Relaxed structures: I-42d CuInTe2(110) on Fm-3m LaP(100)

2 cells of CuInTe2(110) on 6 of LaP(100), with [1-10] along [011]; the film is strained by +3.4% and −2.6% in the plane and −0.9% along its normal. The learned potential PET-MAD placed the film on the substrate, for up to three pairs of terminations. DFT then relaxed up to 6 Å on each side of the interface, with the rest of the substrate held and the rest of the film rigid, and the same atoms of each slab alone.

The interface (22 Cu, 22 In, 48 La, 48 P and 44 Te atoms), relaxed in r2SCAN+rVV10:
184
Lattice="8.5556 0 0 0 12.8334 0 0 0 60.48" pbc="T T F"
P 4.277 0.009 7.419
P 8.554 0.009 7.419
P 4.277 4.287 7.419
P 8.554 4.287 7.419
P 4.277 8.565 7.419
P 8.554 8.565 7.419
La 2.141 2.151 7.47
La 6.419 2.151 7.47
La 2.141 6.429 7.47
La 6.419 6.429 7.47
La 2.141 10.707 7.47
La 6.419 10.707 7.47
La 0.003 0.008 10.413
La 4.281 0.008 10.413
P 2.133 2.144 10.381
P 6.411 2.144 10.381
La 0.003 4.286 10.413
La 4.281 4.286 10.413
P 2.133 6.421 10.381
P 6.411 6.421 10.381
La 0.003 8.564 10.413
La 4.281 8.564 10.413
P 2.133 10.699 10.381
P 6.411 10.699 10.381
P 0 0 13.393
P 4.278 0 13.393
La 2.139 2.139 13.393
La 6.417 2.139 13.393
P 0 4.278 13.393
P 4.278 4.278 13.393
La 2.139 6.417 13.393
La 6.417 6.417 13.393
P 0 8.556 13.393
P 4.278 8.556 13.393
La 2.139 10.694 13.393
La 6.417 10.694 13.393
La 0 0 16.418
La 4.278 0 16.418
P 2.139 2.139 16.418
P 6.417 2.139 16.418
La 0 4.278 16.418
La 4.278 4.278 16.418
P 2.139 6.417 16.418
P 6.417 6.417 16.418
La 0 8.556 16.418
La 4.278 8.556 16.418
P 2.139 10.694 16.418
P 6.417 10.694 16.418
P 0 0 19.443
P 4.278 0 19.443
La 2.139 2.139 19.443
La 6.417 2.139 19.443
P 0 4.278 19.443
P 4.278 4.278 19.443
La 2.139 6.417 19.443
La 6.417 6.417 19.443
P 0 8.556 19.443
P 4.278 8.556 19.443
La 2.139 10.694 19.443
La 6.417 10.694 19.443
La 0 0 22.468
La 4.278 0 22.468
P 2.139 2.139 22.468
P 6.417 2.139 22.468
La 0 4.278 22.468
La 4.278 4.278 22.468
P 2.139 6.417 22.468
P 6.417 6.417 22.468
La 0 8.556 22.468
La 4.278 8.556 22.468
P 2.139 10.694 22.468
P 6.417 10.694 22.468
La 2.141 2.14 25.441
La 6.409 2.126 25.439
P 0.004 4.306 25.444
P 4.269 4.301 25.439
La 2.136 6.406 25.485
La 6.416 6.416 25.531
La 2.138 10.69 25.496
La 6.415 10.701 25.487
P 4.281 12.819 25.5
P 8.547 12.814 25.482
P 4.278 8.542 25.564
P 8.551 8.542 25.555
P 2.116 2.127 28.331
P 6.423 2.071 28.319
La 0.036 0.091 28.442
La 4.31 4.195 28.416
La 8.508 4.189 28.407
P 2.142 10.792 28.365
La 4.232 0.106 28.496
P 6.4 10.805 28.497
P 6.405 6.39 28.617
La 0.001 8.576 28.59
La 4.276 8.555 28.573
P 2.134 6.375 28.715
Cu 2.027 10.914 30.591
Cu 6.29 5.465 30.741
In 2.221 5.324 31.146
In 6.506 10.96 31.095
Te 4.45 3.659 31.475
Te 8.353 3.852 31.506
Te 0.19 9.492 31.641
Te 4.072 9.701 31.585
Te 2.237 0.106 32.847
Te 6.235 0.146 33.205
Cu 4.196 1.734 33.217
Te 6.529 6.597 33.228
In 0.01 1.73 33.34
Te 1.958 6.558 33.676
In 4.271 8.061 33.831
Cu 8.505 8.088 33.755
Te 4.112 3.241 35.342
In 2.111 11.5 35.371
Cu 6.377 11.552 35.36
In 6.392 4.901 35.488
Te 8.35 9.89 35.497
Cu 2.141 4.856 35.574
Te 0.132 3.279 35.695
Te 4.417 9.945 35.836
Te 6.545 0.122 37.541
Te 2.268 6.539 37.541
In 4.253 1.738 37.695
Cu 8.536 1.743 37.69
Cu 4.258 8.159 37.69
In 8.53 8.155 37.695
Te 1.964 0.115 37.843
Te 6.242 6.532 37.843
Te 8.384 3.323 39.72
Te 4.106 9.74 39.72
Cu 6.396 4.948 39.868
In 2.113 4.951 39.865
Cu 2.119 11.365 39.868
In 6.391 11.368 39.865
Te 4.403 3.331 40.017
Te 0.125 9.747 40.017
Te 2.268 0.122 41.891
Te 6.545 6.539 41.891
Cu 4.258 1.743 42.039
In 8.53 1.738 42.044
In 4.253 8.155 42.044
Cu 8.536 8.159 42.039
Te 6.242 0.115 42.192
Te 1.964 6.532 42.192
Te 4.106 3.323 44.069
Te 8.384 9.74 44.069
Cu 2.119 4.948 44.217
In 6.391 4.951 44.214
In 2.113 11.368 44.214
Cu 6.396 11.365 44.217
Te 0.125 3.331 44.366
Te 4.403 9.747 44.366
Te 6.545 0.122 46.24
Te 2.268 6.539 46.24
In 4.253 1.738 46.393
Cu 8.536 1.743 46.388
Cu 4.258 8.159 46.388
In 8.53 8.155 46.393
Te 1.964 0.115 46.541
Te 6.242 6.532 46.541
Te 8.384 3.323 48.418
Te 4.106 9.74 48.418
Cu 6.394 4.947 48.586
In 2.089 4.977 48.566
Cu 2.117 11.364 48.586
In 6.367 11.394 48.566
Te 4.377 3.345 48.719
Te 0.099 9.762 48.719
Te 2.354 0.202 50.542
Te 6.632 6.618 50.542
In 0.022 1.712 50.724
In 4.3 8.129 50.724
Te 6.228 0.187 50.861
Cu 4.298 1.958 50.903
Te 1.95 6.604 50.861
Cu 0.021 8.375 50.903
In 6.234 4.426 52.187
Cu 2.131 4.506 52.233
In 1.956 10.842 52.187
Cu 6.409 10.923 52.233
Te 0.058 3.279 53.041
Te 4.336 9.696 53.041
Te 4.042 3.18 53.142
Te 8.32 9.597 53.142

The strained slab of I-42d CuInTe2(110) alone (22 Cu, 22 In and 44 Te atoms), relaxed in r2SCAN+rVV10:
88
Lattice="8.5556 0 0 0 12.8334 0 0 0 35.84" pbc="T T F"
Te 4.456 3.193 6.846
Te 0.178 9.609 6.844
Te 8.407 3.284 6.91
Te 4.129 9.701 6.91
In 2.24 4.446 7.712
Cu 6.365 4.522 7.716
Cu 2.087 10.939 7.715
In 6.519 10.861 7.711
Te 2.277 0.183 9.094
Cu 4.201 1.941 9.063
Te 6.556 6.601 9.094
Cu 8.479 8.361 9.064
In 8.48 1.712 9.229
In 4.203 8.128 9.229
Te 6.137 0.192 9.4
Te 1.859 6.61 9.401
Te 4.102 3.353 11.232
Te 8.379 9.771 11.233
Cu 2.095 4.965 11.379
In 6.402 4.97 11.389
In 2.125 11.387 11.389
Cu 6.372 11.382 11.38
Te 0.119 3.326 11.547
Te 4.397 9.743 11.546
Te 6.532 0.131 13.417
Te 2.254 6.548 13.417
In 4.239 1.748 13.571
Cu 8.522 1.752 13.566
Cu 4.244 8.168 13.566
In 8.517 8.164 13.571
Te 1.95 0.124 13.719
Te 6.228 6.541 13.719
Te 8.37 3.332 15.596
Te 4.092 9.749 15.596
In 2.099 4.96 15.741
Cu 6.383 4.957 15.744
Cu 2.105 11.374 15.744
In 6.377 11.377 15.741
Te 4.389 3.34 15.893
Te 0.111 9.757 15.893
Te 2.254 0.131 17.766
Te 6.532 6.548 17.766
In 8.517 1.748 17.92
Cu 4.244 1.752 17.915
In 4.239 8.164 17.92
Cu 8.522 8.168 17.915
Te 6.228 0.124 18.068
Te 1.95 6.541 18.068
Te 4.092 3.332 19.945
Te 8.37 9.749 19.945
Cu 2.105 4.957 20.093
In 6.377 4.96 20.09
In 2.099 11.377 20.09
Cu 6.383 11.374 20.093
Te 0.111 3.34 20.242
Te 4.389 9.757 20.242
Te 6.532 0.131 22.115
Te 2.254 6.548 22.115
In 4.239 1.748 22.269
Cu 8.522 1.752 22.264
Cu 4.244 8.168 22.264
In 8.517 8.164 22.269
Te 1.95 0.124 22.417
Te 6.228 6.541 22.417
Te 8.37 3.332 24.294
Te 4.092 9.749 24.294
In 2.075 4.986 24.442
In 6.353 11.403 24.442
Cu 6.381 4.956 24.462
Cu 2.103 11.373 24.462
Te 4.363 3.354 24.595
Te 0.085 9.771 24.595
Te 2.34 0.211 26.418
Te 6.618 6.628 26.418
In 0.008 1.721 26.6
In 4.286 8.138 26.6
Te 6.214 0.196 26.737
Te 1.936 6.613 26.737
Cu 4.285 1.967 26.779
Cu 0.007 8.384 26.779
In 6.22 4.435 28.063
Cu 2.118 4.515 28.109
In 1.942 10.851 28.063
Cu 6.396 10.932 28.109
Te 0.044 3.288 28.917
Te 4.322 9.705 28.917
Te 4.028 3.189 29.018
Te 8.306 9.606 29.018
